Relaxed structures: Cmcm NiB(010) on P42/mnm ZnF2(110)

5 cells of NiB(010) on 2 of ZnF2(110), with [201] along [001]; the film is strained by +0.5% and −4.1% in the plane and +1.8% along its normal. The learned potential PET-MAD placed the film on the substrate, for up to three pairs of terminations. DFT then relaxed up to 6 Å on each side of the interface, with the rest of the substrate held and the rest of the film rigid, and the same atoms of each slab alone.

The interface (30 B, 48 F, 30 Ni and 24 Zn atoms), relaxed in r2SCAN+rVV10:
132
Lattice="6.264 0 0 0 6.6227 0 0 0 44.8" pbc="T T F"
F 0.002 6.622 7.205
F 3.134 6.622 7.205
Zn 1.568 0.003 8.342
Zn 4.7 0.003 8.342
F 1.57 2.089 8.361
F 4.702 2.089 8.361
F 1.568 4.542 8.373
F 4.7 4.542 8.373
Zn 0.004 3.315 8.576
Zn 3.136 3.315 8.576
F 0 0.009 9.777
F 3.132 0.009 9.777
F 0.001 3.308 10.541
F 3.133 3.308 10.541
Zn 0.001 -0.001 11.773
Zn 3.133 -0.001 11.773
F 1.568 1.308 11.821
F 4.7 1.308 11.821
F 1.568 5.313 11.818
F 4.7 5.313 11.818
Zn 1.567 3.31 11.854
Zn 4.699 3.31 11.854
F 0 3.311 13.12
F 3.132 3.311 13.12
F 0 0 13.819
F 3.132 0 13.819
Zn 1.566 0 15.126
Zn 4.698 0 15.126
F 1.566 2.005 15.126
F 4.698 2.005 15.126
Zn 0 3.311 15.126
Zn 3.132 3.311 15.126
F 1.566 4.617 15.126
F 4.698 4.617 15.126
F 0 0 16.431
F 3.132 0 16.431
F 0 3.311 17.131
F 3.132 3.311 17.131
Zn 0 0 18.437
Zn 3.132 0 18.437
F 1.566 1.306 18.437
F 4.698 1.306 18.437
Zn 1.566 3.311 18.437
Zn 4.698 3.311 18.437
F 1.566 5.317 18.437
F 4.698 5.317 18.437
F 0 3.311 19.743
F 3.132 3.311 19.743
F 0 0 20.442
F 3.132 0 20.442
F 1.568 2 21.711
Zn 0.006 3.311 21.716
Zn 3.126 3.316 21.715
F 1.565 4.627 21.711
Zn 1.566 0.002 21.76
Zn 4.698 0.002 21.777
F 4.697 2.004 21.753
F 4.699 4.623 21.753
F 0.014 0.031 23.097
F 3.119 6.601 23.096
F 0.045 3.324 23.692
F 3.087 3.306 23.69
Zn 4.697 3.319 24.914
Zn 6.258 0.054 25.143
F 4.663 1.274 25.074
Zn 1.567 3.319 25.074
F 4.734 5.364 25.072
Zn 3.139 6.583 25.141
F 1.604 1.274 25.182
F 1.529 5.364 25.181
F 6.2 3.157 26.185
F 3.197 3.484 26.187
Ni 4.7 0.021 28.191
Ni 2.221 1.286 28.232
Ni 5.984 2.671 28.189
Ni 3.415 3.995 28.188
Ni 0.915 5.38 28.231
B 0.306 0.689 28.628
B 2.83 5.976 28.626
B 4.088 1.985 28.688
B 1.568 3.333 28.723
B 5.312 4.68 28.687
B 3.457 0.666 29.718
B 0.943 1.999 29.69
B 4.7 3.333 29.666
B 2.193 4.667 29.689
B 5.943 5.999 29.719
Ni 1.568 0.021 30.332
Ni 5.334 1.341 30.323
Ni 2.828 2.665 30.324
Ni 0.308 4.001 30.324
Ni 4.066 5.324 30.323
Ni 3.45 0.685 31.832
Ni 0.943 2.01 31.824
Ni 4.7 3.333 31.822
Ni 2.193 4.656 31.824
Ni 5.95 5.98 31.832
B 1.567 0.022 32.408
B 5.328 1.347 32.409
B 2.821 2.673 32.41
B 0.314 3.994 32.41
B 4.071 5.32 32.409
B 4.701 0.022 33.428
B 2.195 1.346 33.428
B 5.954 2.671 33.428
B 3.448 3.995 33.428
B 0.942 5.32 33.428
Ni 0.313 0.686 34.004
Ni 4.071 2.01 34.004
Ni 1.566 3.335 34.004
Ni 5.324 4.659 34.004
Ni 2.818 5.984 34.004
Ni 4.697 0.022 35.512
Ni 2.192 1.346 35.512
Ni 5.95 2.671 35.512
Ni 3.445 3.996 35.512
Ni 0.939 5.32 35.512
B 0.316 0.685 36.13
B 4.075 2.009 36.13
B 1.569 3.334 36.13
B 5.327 4.658 36.13
B 2.822 5.983 36.13
B 3.448 0.685 37.17
B 0.942 2.009 37.17
B 4.7 3.334 37.17
B 2.195 4.659 37.17
B 5.953 5.983 37.17
Ni 1.57 0.023 37.609
Ni 5.328 1.348 37.609
Ni 2.823 2.672 37.609
Ni 0.317 3.997 37.609
Ni 4.075 5.321 37.609

The strained slab of Cmcm NiB(010) alone (30 B and 30 Ni atoms), relaxed in r2SCAN+rVV10:
60
Lattice="6.264 0 0 0 6.6227 0 0 0 22.4" pbc="T T F"
Ni 4.701 0.024 6.506
Ni 2.195 1.349 6.506
Ni 5.954 2.673 6.506
Ni 3.448 3.998 6.506
Ni 0.942 5.322 6.506
B 0.316 0.686 6.928
B 4.075 2.011 6.928
B 1.569 3.335 6.928
B 5.327 4.66 6.928
B 2.822 5.984 6.928
B 3.448 0.686 7.974
B 0.942 2.011 7.974
B 4.701 3.335 7.974
B 2.195 4.66 7.974
B 5.954 5.984 7.974
Ni 1.569 0.023 8.607
Ni 5.327 1.348 8.607
Ni 2.821 2.672 8.607
Ni 0.316 3.997 8.607
Ni 4.074 5.322 8.607
Ni 3.448 0.686 10.105
Ni 0.942 2.01 10.105
Ni 4.701 3.335 10.105
Ni 2.195 4.659 10.105
Ni 5.954 5.984 10.105
B 1.568 0.024 10.686
B 5.327 1.348 10.686
B 2.821 2.673 10.686
B 0.315 3.998 10.686
B 4.074 5.322 10.686
B 4.701 0.023 11.705
B 2.196 1.348 11.705
B 5.954 2.672 11.705
B 3.449 3.997 11.705
B 0.943 5.321 11.705
Ni 0.314 0.687 12.281
Ni 4.072 2.012 12.281
Ni 1.566 3.336 12.281
Ni 5.325 4.661 12.281
Ni 2.819 5.985 12.281
Ni 4.698 0.024 13.789
Ni 2.193 1.348 13.789
Ni 5.951 2.673 13.789
Ni 3.445 3.997 13.789
Ni 0.94 5.322 13.789
B 0.317 0.686 14.407
B 4.075 2.011 14.407
B 1.57 3.335 14.407
B 5.328 4.66 14.407
B 2.822 5.984 14.407
B 3.448 0.686 15.447
B 0.943 2.011 15.447
B 4.701 3.336 15.447
B 2.196 4.66 15.447
B 5.954 5.985 15.447
Ni 1.571 0.025 15.886
Ni 5.329 1.349 15.886
Ni 2.823 2.674 15.886
Ni 0.318 3.998 15.886
Ni 4.076 5.323 15.886
